Relaxed point defects in SnZrO4 (P2/c)

Each is one defect in a periodic cell, named by the atoms that it adds and removes. Nearby atoms may have rearranged, and its site needn't be the most stable one. Unless it was free, the lattice is the bulk crystal's, which may come from another functional.

One interstitial Zr atom (O64Sn16Zr17, charge +4), loosely relaxed in r2SCAN:
97
Lattice="9.7501 -5.733 -0.1018 -9.7501 -5.733 0.1018 0.2033 -5.733 -10.4884" pbc="T T T"
O -5.774 -12.003 -10.078
O -0.92 -12.03 -10.078
O 3.932 -12.018 -10.124
O 3.725 -9.177 -10.079
O -1.108 -9.149 -10.141
O -0.947 -6.244 -10.083
O -1.103 -14.886 -10.024
O -5.984 -9.169 -9.965
Zr 2.618 -13.295 -9.19
Sn 0.164 -10.426 -9.217
Sn 5.054 -10.441 -9.23
Zr -2.26 -7.563 -9.168
Zr 2.606 -7.532 -9.25
Sn 0.193 -16.158 -9.139
Zr -2.246 -13.264 -9.107
Sn -4.695 -10.463 -9.127
O 6.386 -9.178 -8.381
O 1.303 -11.978 -8.272
O 6.175 -12.019 -8.334
O -3.406 -9.17 -8.289
O 1.462 -9.155 -8.334
O 1.277 -6.299 -8.281
O 1.467 -14.882 -8.217
O -3.62 -12.006 -8.178
O -0.993 -10.855 -7.531
O 3.965 -10.823 -7.546
O -1.193 -8.053 -7.451
O 3.651 -7.958 -7.502
O -0.935 -5.164 -7.477
O -1.157 -13.714 -7.355
O -5.806 -10.785 -7.373
O -6.1 -7.956 -7.315
Sn 0.151 -12.337 -6.663
Zr 7.438 -9.683 -6.711
Zr -2.374 -9.655 -6.554
Zr 2.568 -9.627 -6.627
Sn 0.157 -6.792 -6.642
Sn -4.691 -6.697 -6.586
Sn 4.939 -6.687 -6.639
Zr -7.178 -9.599 -6.439
O 6.216 -8.057 -5.824
O 6.176 -10.905 -5.682
O -3.501 -8.06 -5.663
O 1.455 -8.009 -5.677
O 1.154 -10.83 -5.632
O 1.213 -5.169 -5.623
O 1.409 -13.61 -5.517
O -3.561 -11.055 -5.409
O 3.921 -11.94 -5.058
O -1.023 -6.534 -4.953
O 3.681 -9.2 -4.886
O 3.881 -6.317 -4.885
O -0.988 -12.218 -4.812
O -1.306 -9.292 -4.814
O -1.209 -3.627 -4.769
O -6.088 -9.103 -4.688
Zr 6.952 -7.364 -4.127
Sn 5.012 -10.457 -4.036
Zr 2.583 -7.654 -3.961
Sn 0.078 -10.42 -3.935
Zr -2.428 -7.651 -3.908
Sn 0.078 -5.219 -3.938
Zr 0.074 -2.37 -3.931
Sn -4.855 -10.457 -3.832
Zr -6.799 -7.367 -3.745
O 6.245 -9.101 -3.182
O 1.142 -12.219 -3.056
O 1.462 -9.294 -3.055
O 1.371 -3.625 -3.104
O -3.525 -9.198 -2.983
O -3.722 -6.313 -2.98
O 1.179 -6.532 -2.918
O 5.987 -6.204 -2.91
O -6.03 -5.317 -2.355
O 3.731 -5.168 -2.286
O -1.256 -2.141 -2.348
O -0.996 -10.826 -2.235
O 3.656 -8.058 -2.204
O -1.301 -8.005 -2.19
O -1.052 -5.163 -2.247
O -6.062 -8.053 -2.045
Zr 2.53 -9.653 -1.312
Sn 4.846 -6.696 -1.282
Zr -2.418 -3.866 -1.327
Zr 2.467 -3.948 -1.258
Zr -2.414 -9.625 -1.242
Sn -0.001 -6.789 -1.227
Sn -4.784 -6.685 -1.228
Sn 0.003 -0.868 -1.202
O 6.253 -7.958 -0.551
O 1.311 -2.247 -0.512
O 1.348 -8.052 -0.416
O -3.497 -7.958 -0.365
O 1.092 -5.163 -0.39
O -3.786 -5.053 -0.39
O 5.942 -5.09 -0.423
O 1.149 -10.853 -0.335

One interstitial Zr atom (O64Sn16Zr17, charge +3, atomic moments summing to 0.8 μB), loosely relaxed in r2SCAN:
97
Lattice="9.7501 -5.733 -0.1018 -9.7501 -5.733 0.1018 0.2033 -5.733 -10.4884" pbc="T T T"
O -5.775 -12.015 -10.07
O -0.92 -12.039 -10.082
O 3.945 -12.028 -10.137
O -1.114 -9.153 -10.114
O 3.719 -9.193 -10.076
O -0.951 -6.244 -10.061
O -1.101 -14.891 -10.027
O -5.982 -9.174 -9.97
Zr 2.625 -13.292 -9.202
Sn 5.055 -10.454 -9.229
Sn 0.168 -10.431 -9.223
Zr -2.266 -7.56 -9.155
Zr 2.608 -7.542 -9.246
Sn 0.19 -16.164 -9.134
Zr -2.248 -13.276 -9.112
Sn -4.695 -10.473 -9.128
O 6.392 -9.195 -8.381
O 1.308 -11.977 -8.297
O 6.159 -12.034 -8.324
O -3.407 -9.177 -8.285
O 1.461 -9.159 -8.332
O 1.278 -6.307 -8.276
O 1.474 -14.887 -8.245
O -3.618 -12.019 -8.187
O -0.991 -10.842 -7.541
O 3.954 -10.828 -7.543
O 3.66 -7.962 -7.499
O -0.936 -5.162 -7.474
O -1.165 -13.709 -7.362
O -5.811 -10.794 -7.386
O -1.192 -8.039 -7.442
O -6.094 -7.965 -7.329
Sn 0.155 -12.325 -6.69
Zr 7.449 -9.689 -6.683
Zr -2.368 -9.649 -6.552
Zr 2.568 -9.621 -6.622
Sn 0.16 -6.779 -6.627
Sn -4.712 -6.698 -6.567
Sn 4.952 -6.685 -6.639
Zr -7.186 -9.606 -6.454
O 6.225 -8.06 -5.829
O 6.153 -10.91 -5.675
O -3.499 -8.053 -5.661
O 1.458 -8.005 -5.677
O 1.383 -13.616 -5.616
O 1.158 -10.814 -5.638
O 1.219 -5.17 -5.624
O -3.571 -11.027 -5.45
O -0.987 -12.133 -4.853
O 3.675 -9.206 -4.875
O -1.014 -6.516 -4.935
O 3.882 -6.327 -4.897
O -5.858 -6.242 -4.927
O -1.298 -9.261 -4.817
O -1.185 -3.648 -4.788
O -6.097 -9.147 -4.703
Zr 7.036 -7.438 -4.122
Sn 4.989 -10.484 -4.018
Zr 2.581 -7.635 -3.959
Sn -4.834 -10.482 -3.85
Sn 0.078 -10.391 -3.934
Zr -2.426 -7.633 -3.909
Sn 0.078 -5.158 -3.934
Zr 0.084 -2.249 -3.934
Zr -6.881 -7.442 -3.743
O 6.252 -9.144 -3.169
O 1.456 -9.263 -3.051
O 1.343 -3.652 -3.079
O 1.142 -12.128 -3.014
O -3.52 -9.205 -2.995
O -3.722 -6.324 -2.968
O 1.166 -6.52 -2.936
O 6.015 -6.24 -2.94
O -6.022 -5.291 -2.315
O 3.752 -5.176 -2.295
O -1.229 -2.15 -2.258
O -1.003 -10.811 -2.229
O 3.653 -8.052 -2.206
O -1.305 -8.003 -2.19
O -1.061 -5.168 -2.243
O -6.067 -8.06 -2.035
Zr 2.523 -9.651 -1.314
Sn 4.866 -6.698 -1.301
Zr 2.459 -3.955 -1.284
Zr -2.409 -3.872 -1.315
Zr -2.415 -9.621 -1.246
Sn -0.005 -6.778 -1.242
Sn -4.796 -6.684 -1.229
Sn -0.002 -0.859 -1.179
O 6.248 -7.965 -0.539
O 1.319 -2.243 -0.506
O -3.507 -7.964 -0.368
O 1.346 -8.039 -0.426
O 1.092 -5.163 -0.394
O -3.78 -5.063 -0.378
O 5.951 -5.096 -0.426
O 1.145 -10.843 -0.326

One interstitial Sn atom (O64Sn17Zr16, charge +4), loosely relaxed in r2SCAN:
97
Lattice="9.7501 -5.733 -0.1018 -9.7501 -5.733 0.1018 0.2033 -5.733 -10.4884" pbc="T T T"
O 3.775 -14.9 -10.186
O -0.93 -12.044 -10.071
O 3.924 -11.988 -10.141
O 3.773 -9.169 -10.082
O -0.898 -6.297 -10.131
O -1.104 -14.92 -10.021
O -5.788 -12.048 -10.03
O -1.157 -9.202 -10.047
Sn 0.181 -16.221 -9.186
Zr 2.615 -13.311 -9.227
Sn 0.183 -10.453 -9.188
Sn -4.699 -10.445 -9.168
Sn 5.068 -10.443 -9.197
Zr -2.265 -7.557 -9.192
Zr 2.631 -7.552 -9.174
Zr -2.249 -13.314 -9.139
O 1.466 -14.918 -8.352
O 6.148 -12.054 -8.341
O 1.3 -12.037 -8.295
O -3.402 -9.175 -8.282
O 1.521 -9.2 -8.325
O 6.345 -9.17 -8.277
O -3.566 -11.997 -8.227
O 1.262 -6.293 -8.237
O -5.859 -10.861 -7.478
O 3.943 -10.903 -7.531
O -0.905 -10.833 -7.502
O -1.211 -7.976 -7.45
O -1.232 -13.7 -7.356
O -6.069 -8.057 -7.404
O 3.718 -7.989 -7.412
O -0.934 -5.074 -7.441
Zr 2.582 -9.684 -6.653
Sn 5.03 -6.618 -6.725
Sn 0.189 -12.436 -6.645
Zr -2.298 -9.641 -6.568
Zr 7.443 -9.637 -6.604
Sn -4.718 -6.798 -6.588
Sn 0.076 -6.695 -6.593
Zr -7.251 -9.659 -6.517
O 1.352 -8.064 -5.764
O 1.38 -13.795 -5.718
O 6.097 -10.928 -5.686
O 1.306 -10.904 -5.631
O -3.719 -10.847 -5.579
O -3.421 -8.027 -5.631
O 6.262 -7.9 -5.567
O 1.312 -5.318 -5.481
O -0.961 -11.948 -5.017
O -5.893 -6.523 -4.896
O 3.891 -6.507 -4.866
O -6.181 -9.298 -4.773
O 3.712 -9.35 -4.8
O -1.192 -9.203 -4.832
O -0.995 -6.321 -4.849
O -1.21 -3.392 -4.754
Zr 2.09 -7.423 -4.051
Sn 0.13 -10.472 -3.985
Sn 4.957 -8.025 -3.989
Sn -4.796 -10.411 -3.89
Zr -7.293 -7.649 -3.862
Zr -2.3 -7.642 -3.916
Zr 7.827 -7.406 -3.934
Sn -4.803 -5.17 -3.891
Sn 0.031 -4.741 -3.892
O 6.188 -9.364 -3.179
O 1.377 -9.135 -3.12
O 6.021 -6.51 -3.112
O 1.134 -12.074 -3.042
O -3.412 -9.297 -3.009
O 1.359 -3.481 -3.044
O -3.706 -6.522 -2.888
O 1.109 -6.236 -2.878
O -1.156 -11.054 -2.403
O 3.655 -7.901 -2.405
O 3.88 -5.114 -2.3
O -1.223 -8.062 -2.161
O -5.945 -5.198 -2.195
O -1.146 -5.174 -2.248
O -6.169 -8.028 -2.146
O -1.199 -2.33 -2.116
Zr 2.473 -9.635 -1.368
Zr -2.344 -9.658 -1.266
Zr 2.467 -3.906 -1.302
Sn 0.081 -0.969 -1.285
Sn -4.872 -6.798 -1.191
Sn -0.028 -6.707 -1.237
Sn 4.882 -6.614 -1.249
Zr -2.424 -3.948 -1.232
O 6.19 -7.99 -0.565
O 1.394 -7.968 -0.52
O 1.094 -10.81 -0.443
O -3.522 -8.056 -0.372
O 1.068 -5.103 -0.385
O 6.021 -5.126 -0.399
O 1.374 -2.243 -0.426
O -3.78 -5.171 -0.349

One interstitial Sn atom (O64Sn17Zr16, charge +2), loosely relaxed in r2SCAN:
97
Lattice="9.7501 -5.733 -0.1018 -9.7501 -5.733 0.1018 0.2033 -5.733 -10.4884" pbc="T T T"
O 3.756 -14.908 -10.176
O 3.923 -11.997 -10.163
O -0.94 -12.034 -10.101
O 3.782 -9.179 -10.075
O -0.877 -6.263 -10.116
O -1.108 -14.9 -10.045
O -5.748 -12.08 -9.979
O -1.118 -9.167 -9.989
Sn 0.182 -16.173 -9.184
Zr 2.624 -13.303 -9.22
Sn -4.706 -10.45 -9.167
Sn 0.182 -10.48 -9.185
Sn 5.071 -10.45 -9.199
Zr -2.26 -7.533 -9.214
Zr 2.622 -7.531 -9.155
Zr -2.259 -13.306 -9.146
O 6.11 -12.083 -8.39
O 1.481 -9.167 -8.382
O 1.472 -14.899 -8.325
O 1.303 -12.033 -8.265
O -3.415 -9.181 -8.294
O 6.361 -9.177 -8.294
O -3.561 -12.001 -8.208
O 1.242 -6.262 -8.249
O -5.861 -10.874 -7.466
O 3.941 -10.89 -7.523
O -0.911 -10.836 -7.497
O 3.708 -7.989 -7.45
O -0.947 -5.022 -7.454
O -1.208 -13.693 -7.403
O -6.057 -8.059 -7.399
O -1.288 -7.947 -7.44
Zr 2.508 -9.684 -6.683
Sn 5.024 -6.651 -6.698
Sn 0.167 -12.454 -6.608
Zr -2.324 -9.654 -6.585
Zr 7.429 -9.585 -6.551
Sn -4.706 -6.79 -6.595
Sn -0.007 -6.643 -6.63
Zr -7.226 -9.657 -6.498
O 1.159 -8.066 -5.873
O 1.409 -13.798 -5.708
O -3.551 -5.282 -5.684
O -3.718 -10.856 -5.603
O 1.265 -10.929 -5.641
O -3.449 -8.057 -5.631
O 6.235 -7.956 -5.602
O 1.332 -5.351 -5.487
O -0.99 -12.001 -4.987
O 3.256 -9.029 -4.947
O -5.885 -6.524 -4.902
O -6.155 -9.317 -4.764
O -1.237 -9.231 -4.828
O 3.942 -6.529 -4.845
O -1.001 -6.323 -4.831
O -1.133 -3.371 -4.762
Zr 2.075 -7.428 -4.246
Sn 0.107 -10.488 -3.995
Sn 4.958 -8.285 -3.99
Sn -4.795 -10.504 -3.891
Zr -2.325 -7.652 -3.934
Sn -4.8 -5.166 -3.889
Sn 0.052 -4.756 -3.882
Zr -7.267 -7.656 -3.843
Zr 7.84 -7.426 -3.731
O 1.151 -12.065 -3.053
O 1.299 -9.109 -3.117
O 5.969 -6.53 -3.138
O 1.399 -3.503 -3.051
O -3.436 -9.318 -3.017
O 6.662 -9.029 -3.041
O -3.71 -6.525 -2.878
O 1.142 -6.276 -2.895
O -1.173 -11.083 -2.391
O 3.675 -7.955 -2.381
O 3.88 -5.121 -2.279
O -1.251 -8.065 -2.171
O -1.106 -5.196 -2.237
O -6.142 -8.058 -2.145
O -6.045 -5.286 -2.094
O -1 -2.333 -2.001
Zr 2.483 -9.583 -1.427
Zr -2.367 -9.655 -1.281
Sn -0.009 -6.723 -1.269
Sn 4.885 -6.648 -1.284
Zr 2.487 -3.921 -1.293
Sn -4.886 -6.79 -1.182
Zr -2.351 -3.95 -1.198
Sn 0.167 -0.91 -1.247
O 1.368 -7.961 -0.474
O 6.2 -7.989 -0.533
O 1.11 -10.757 -0.424
O -3.534 -8.058 -0.377
O -3.783 -5.156 -0.358
O 1.073 -5.105 -0.384
O 6.021 -5.141 -0.412
O 1.449 -2.216 -0.44

One interstitial Sn atom (O64Sn17Zr16, charge +3, atomic moments summing to 0.9 μB), loosely relaxed in r2SCAN:
97
Lattice="9.7501 -5.733 -0.1018 -9.7501 -5.733 0.1018 0.2033 -5.733 -10.4884" pbc="T T T"
O 3.761 -14.903 -10.181
O -0.937 -12.035 -10.095
O 3.928 -11.996 -10.149
O 3.781 -9.173 -10.078
O -0.885 -6.275 -10.122
O -1.107 -14.908 -10.034
O -5.77 -12.062 -10.011
O -1.13 -9.179 -10.009
Sn 0.183 -16.19 -9.185
Zr 2.621 -13.305 -9.218
Sn 0.182 -10.471 -9.186
Sn -4.708 -10.446 -9.169
Sn 5.071 -10.446 -9.198
Zr -2.265 -7.54 -9.208
Zr 2.629 -7.538 -9.16
Zr -2.257 -13.306 -9.15
O 6.132 -12.064 -8.358
O 1.496 -9.18 -8.362
O 1.471 -14.908 -8.335
O 1.298 -12.036 -8.272
O -3.415 -9.175 -8.291
O 6.354 -9.171 -8.289
O -3.568 -11.998 -8.22
O 1.247 -6.277 -8.246
O -5.866 -10.875 -7.476
O 3.936 -10.899 -7.532
O -0.914 -10.839 -7.497
O -1.224 -13.696 -7.386
O -6.062 -8.06 -7.398
O -1.256 -7.961 -7.447
O 3.707 -7.992 -7.431
O -0.941 -5.045 -7.446
Zr 2.531 -9.693 -6.678
Sn 5.026 -6.639 -6.713
Sn 0.169 -12.45 -6.619
Zr -2.317 -9.645 -6.582
Zr 7.44 -9.6 -6.578
Sn -4.716 -6.791 -6.589
Sn 0.028 -6.671 -6.615
Zr -7.237 -9.661 -6.504
O 1.236 -8.077 -5.833
O 1.396 -13.801 -5.715
O 6.131 -10.953 -5.733
O 1.273 -10.923 -5.637
O -3.723 -10.848 -5.599
O -3.435 -8.033 -5.63
O 6.243 -7.935 -5.589
O 1.33 -5.35 -5.484
O -0.978 -12.002 -4.984
O 3.401 -9.143 -4.879
O -5.892 -6.506 -4.895
O -6.162 -9.305 -4.769
O -1.224 -9.228 -4.829
O 3.925 -6.52 -4.848
O -1.004 -6.323 -4.843
O -1.157 -3.387 -4.766
Zr 2.082 -7.45 -4.172
Sn 0.109 -10.49 -3.989
Sn 4.955 -8.173 -3.991
Sn -4.794 -10.464 -3.89
Zr -7.281 -7.654 -3.855
Zr -2.31 -7.653 -3.923
Sn -4.798 -5.145 -3.89
Sn 0.05 -4.757 -3.89
Zr 7.829 -7.449 -3.809
O 1.32 -9.122 -3.114
O 6.512 -9.141 -3.104
O 5.985 -6.521 -3.134
O 1.386 -3.497 -3.051
O 1.16 -12.059 -3.038
O -3.428 -9.306 -3.01
O -3.701 -6.506 -2.885
O 1.133 -6.273 -2.896
O -1.168 -11.081 -2.394
O 3.667 -7.934 -2.391
O 3.884 -5.113 -2.282
O -1.238 -8.067 -2.164
O -1.113 -5.189 -2.242
O -6.156 -8.031 -2.147
O -5.972 -5.22 -2.146
O -1.076 -2.342 -2.045
Zr 2.471 -9.599 -1.401
Zr -2.355 -9.661 -1.274
Sn -0.011 -6.718 -1.259
Sn 4.883 -6.637 -1.267
Zr 2.479 -3.911 -1.296
Sn 0.133 -0.938 -1.262
Sn -4.874 -6.79 -1.189
Zr -2.372 -3.958 -1.202
O 6.202 -7.992 -0.55
O 1.382 -7.964 -0.491
O 1.104 -10.779 -0.432
O -3.529 -8.059 -0.378
O 1.076 -5.108 -0.385
O 6.026 -5.141 -0.403
O 1.416 -2.229 -0.431
O -3.776 -5.167 -0.347

One interstitial Sn atom (O64Sn17Zr16, charge +1, atomic moments summing to 0.9 μB), loosely relaxed in r2SCAN:
97
Lattice="9.7501 -5.733 -0.1018 -9.7501 -5.733 0.1018 0.2033 -5.733 -10.4884" pbc="T T T"
O 3.774 -14.882 -10.21
O -0.929 -12.037 -10.096
O 3.865 -11.915 -10.06
O 3.795 -9.149 -10.08
O -0.869 -6.256 -10.116
O -1.104 -14.894 -10.045
O -5.759 -12.055 -9.988
O -1.058 -9.168 -9.96
Sn 0.178 -16.173 -9.182
Zr 2.624 -13.308 -9.233
Sn 0.208 -10.496 -9.179
Sn -4.705 -10.437 -9.173
Sn 5.069 -10.433 -9.177
Zr -2.223 -7.526 -9.187
Zr 2.622 -7.522 -9.163
Zr -2.255 -13.3 -9.144
O 6.121 -12.081 -8.374
O 1.497 -9.167 -8.395
O 1.463 -14.9 -8.32
O 1.32 -12.033 -8.252
O -3.412 -9.187 -8.281
O 6.372 -9.167 -8.29
O -3.578 -12.014 -8.223
O 1.24 -6.264 -8.247
O -5.868 -10.861 -7.482
O -0.913 -10.854 -7.499
O 3.98 -10.855 -7.466
O 3.705 -7.984 -7.472
O -0.962 -5.04 -7.461
O -1.204 -13.701 -7.401
O -6.06 -8.052 -7.404
O -1.268 -7.969 -7.405
Zr 2.504 -9.688 -6.684
Sn 5.01 -6.653 -6.712
Sn 0.166 -12.459 -6.609
Zr -2.323 -9.659 -6.586
Zr 7.422 -9.597 -6.554
Sn -4.702 -6.793 -6.592
Sn 0.006 -6.645 -6.615
Zr -7.227 -9.659 -6.498
O 1.166 -8.073 -5.869
O 1.411 -13.793 -5.707
O -3.521 -5.306 -5.661
O 1.252 -10.931 -5.646
O -3.732 -10.85 -5.64
O -3.457 -8.07 -5.625
O 6.212 -7.98 -5.637
O 1.308 -5.313 -5.508
O -0.994 -12.018 -4.99
O 3.286 -9.047 -4.986
O -5.879 -6.523 -4.893
O 3.918 -6.518 -4.884
O -6.146 -9.307 -4.776
O -1.255 -9.245 -4.82
O -0.997 -6.337 -4.819
O -1.153 -3.387 -4.764
Zr 2.084 -7.464 -4.215
Sn 0.081 -10.512 -3.999
Sn 4.959 -8.27 -3.989
Sn -4.792 -10.512 -3.903
Zr -2.328 -7.657 -3.93
Sn -4.787 -5.146 -3.893
Sn 0.053 -4.758 -3.883
Zr -7.263 -7.661 -3.841
Zr 7.834 -7.442 -3.728
O 6 -6.504 -3.247
O 1.159 -12.064 -3.055
O 1.249 -9.139 -3.13
O 1.401 -3.499 -3.056
O -3.436 -9.318 -3.015
O 6.643 -9.015 -3.001
O -3.711 -6.523 -2.878
O 1.13 -6.277 -2.907
O 3.506 -8.003 -2.53
O -1.175 -11.085 -2.375
O 3.859 -5.093 -2.31
O -1.266 -8.056 -2.163
O -1.101 -5.184 -2.235
O -6.14 -8.044 -2.145
O -6.036 -5.276 -2.095
O -0.985 -2.334 -2
Zr 2.468 -9.583 -1.459
Zr -2.387 -9.669 -1.272
Sn -0.014 -6.715 -1.277
Zr 2.507 -3.924 -1.289
Sn -4.883 -6.78 -1.178
Sn 4.849 -6.694 -1.229
Zr -2.333 -3.933 -1.154
Sn 0.172 -0.906 -1.249
O 1.368 -7.957 -0.488
O 1.114 -10.756 -0.417
O -3.532 -8.05 -0.374
O 1.08 -5.11 -0.395
O 6.026 -5.119 -0.374
O -3.438 -2.312 -0.353
O 1.456 -2.21 -0.449
O -3.768 -5.165 -0.346

O in place of one Zr atom (O65Sn16Zr15, charge +2, atomic moments summing to 1.6 μB), loosely relaxed in r2SCAN:
96
Lattice="9.7501 -5.733 -0.1018 -9.7501 -5.733 0.1018 0.2033 -5.733 -10.4884" pbc="T T T"
O -1.213 -15.006 -10.056
O -5.76 -12.071 -10.074
O -0.81 -12.086 -10.064
O -1.159 -9.177 -10.092
O 3.734 -9.204 -10.091
O -0.97 -6.358 -10.146
O 3.473 -11.98 -9.883
O -5.917 -9.218 -9.935
Sn 0.209 -10.395 -9.296
Sn 0.11 -16.283 -9.211
Zr -2.222 -13.315 -9.185
Zr 2.612 -7.531 -9.208
O 2.606 -12.712 -9.149
Sn -4.622 -10.548 -9.096
Sn 5.03 -10.388 -9.115
Zr -2.29 -7.583 -9.121
O 1.407 -14.962 -8.38
O 6.046 -12.08 -8.351
O 1.704 -11.962 -8.441
O -3.301 -9.271 -8.253
O 1.496 -9.197 -8.322
O 6.397 -9.174 -8.319
O -3.548 -12.092 -8.164
O 1.242 -6.345 -8.234
O -1.091 -13.75 -7.456
O -5.841 -10.941 -7.469
O -0.76 -10.907 -7.547
O 3.7 -8.003 -7.478
O -1.012 -5.191 -7.51
O 3.975 -10.811 -7.414
O -1.165 -8.03 -7.428
O -5.858 -8.148 -7.146
Zr -7.24 -9.694 -6.597
Zr 2.552 -9.587 -6.554
Zr 7.49 -9.626 -6.604
Sn 5.013 -6.727 -6.6
Sn 0.123 -12.459 -6.513
Zr -2.243 -9.683 -6.516
Sn -4.669 -6.66 -6.456
Sn 0.112 -6.725 -6.542
O 1.459 -13.732 -5.784
O -3.373 -8.017 -5.67
O 6.34 -7.991 -5.746
O 1.198 -5.13 -5.658
O -3.661 -10.867 -5.592
O 1.254 -10.918 -5.614
O 6.14 -10.85 -5.637
O 1.435 -7.988 -5.648
O -1.041 -12.004 -4.897
O 3.887 -6.371 -4.89
O -1.03 -6.309 -4.876
O -6.126 -9.225 -4.838
O -1.188 -9.202 -4.787
O 3.615 -9.212 -4.797
O -5.829 -6.345 -4.778
O -1.192 -3.417 -4.794
Sn 4.951 -10.486 -3.963
Zr 7.393 -7.537 -4.017
Sn 0.082 -4.754 -3.96
Sn -4.821 -10.488 -3.921
Sn 0.098 -10.492 -3.903
Zr -7.232 -7.569 -3.915
Zr -2.363 -7.569 -3.915
Zr 2.52 -7.565 -3.906
O 6.223 -9.148 -3.13
O 1.412 -3.478 -3.125
O 1.145 -12.103 -3.03
O -3.536 -9.201 -3.033
O 1.403 -9.223 -2.977
O 1.108 -6.347 -3.047
O 6.077 -6.268 -3.037
O -3.69 -6.31 -2.946
O 3.775 -5.194 -2.304
O -1.105 -5.113 -2.282
O -1.055 -10.863 -2.226
O -6.155 -7.989 -2.166
O -1.362 -8.011 -2.153
O -5.92 -5.132 -2.167
O -1.314 -2.256 -2.178
O 3.573 -8.001 -2.131
Sn -0.052 -6.663 -1.368
Sn 4.924 -6.731 -1.427
Zr 2.474 -3.856 -1.373
Zr -2.476 -9.676 -1.305
Sn -4.83 -6.724 -1.279
Zr -2.457 -3.892 -1.32
Sn 0.015 -0.997 -1.323
Zr 2.513 -9.707 -1.226
O 1.125 -8.173 -0.715
O 6.119 -8.02 -0.463
O 1.067 -5.094 -0.502
O -3.56 -8.032 -0.386
O 5.782 -5.179 -0.377
O 1.324 -2.279 -0.447
O 1.131 -10.958 -0.343
O -3.709 -5.189 -0.312

O in place of one Zr atom (O65Sn16Zr15, charge -2), loosely relaxed in r2SCAN:
96
Lattice="9.7501 -5.733 -0.1018 -9.7501 -5.733 0.1018 0.2033 -5.733 -10.4884" pbc="T T T"
O -1.17 -14.98 -10.069
O -1.163 -9.223 -10.051
O -0.882 -6.404 -10.12
O -5.736 -12.075 -10.037
O -0.831 -12.122 -10.009
O -5.831 -9.228 -10.018
O 3.804 -9.064 -10.047
Sn 5.025 -10.497 -9.277
Zr 2.593 -7.509 -9.252
Sn 0.133 -16.27 -9.207
Zr -2.258 -13.36 -9.176
Sn 0.188 -10.476 -9.226
Zr -2.282 -7.576 -9.174
Sn -4.649 -10.509 -9.14
O 2.658 -12.817 -8.478
O 6.001 -12.162 -8.385
O 6.385 -9.257 -8.379
O 1.471 -9.202 -8.362
O -3.326 -9.249 -8.266
O 1.256 -15.036 -8.183
O -3.594 -12.098 -8.208
O 1.233 -6.353 -8.212
O 1.61 -11.918 -7.917
O -0.835 -10.899 -7.49
O 4.038 -10.732 -7.482
O 3.632 -7.962 -7.488
O -1.07 -5.224 -7.512
O -1.193 -13.723 -7.397
O 3.392 -13.482 -7.417
O -5.817 -10.823 -7.447
O -1.182 -8.02 -7.433
Zr -7.321 -9.664 -6.592
Zr 2.519 -9.667 -6.628
Zr 7.443 -9.64 -6.62
Sn 4.977 -6.725 -6.647
Sn 0.136 -12.501 -6.484
Zr -2.25 -9.657 -6.545
Sn 0.101 -6.724 -6.546
Sn -4.757 -6.633 -6.496
O 6.31 -7.996 -5.766
O -3.457 -7.994 -5.711
O 1.408 -8.024 -5.712
O -3.639 -10.885 -5.645
O 1.197 -10.877 -5.591
O 6.105 -10.877 -5.636
O 1.196 -5.172 -5.614
O -8.382 -8.071 -5.501
O 3.878 -6.372 -4.957
O -1.039 -12.051 -4.853
O -6.081 -9.183 -4.881
O 3.638 -9.225 -4.905
O -1.022 -6.334 -4.859
O -1.228 -9.216 -4.797
O -5.904 -6.354 -4.803
O -1.216 -3.498 -4.788
Sn -4.8 -10.484 -4.005
Sn 4.878 -10.5 -3.955
Zr 2.501 -7.623 -3.962
Zr 7.373 -7.582 -4.02
Sn 0.115 -10.494 -3.904
Zr -2.39 -7.561 -3.938
Sn 0.106 -4.775 -3.897
Zr -7.211 -7.682 -3.811
O -3.488 -9.225 -3.094
O 1.451 -9.245 -3.103
O 6.247 -9.22 -3.148
O 6.068 -6.316 -3.091
O 1.145 -12.149 -3.047
O 1.144 -6.373 -3.023
O -3.74 -6.347 -2.977
O 1.463 -3.568 -3.018
O 3.838 -5.121 -2.484
O 3.629 -7.98 -2.265
O -1.001 -10.854 -2.208
O -1.339 -7.959 -2.205
O -5.955 -5.136 -2.16
O -1.076 -5.146 -2.227
O -1.278 -2.259 -2.194
O -6.116 -8.055 -2.096
Sn 4.892 -6.658 -1.405
Zr -2.42 -9.625 -1.346
Sn -4.87 -6.689 -1.268
Sn 0.025 -6.73 -1.3
Zr -2.43 -3.886 -1.313
Sn 0.078 -1.012 -1.323
Zr 2.615 -4.063 -1.219
Zr 2.47 -9.453 -1.119
O 1.203 -8.089 -0.563
O 6.209 -7.966 -0.534
O 1.359 -2.326 -0.465
O -3.537 -7.99 -0.427
O 1.032 -5.102 -0.42
O 6.088 -5.147 -0.436
O -3.682 -5.184 -0.342
O -8.574 -5.24 -0.222
O 3.634 -5.85 -0.055
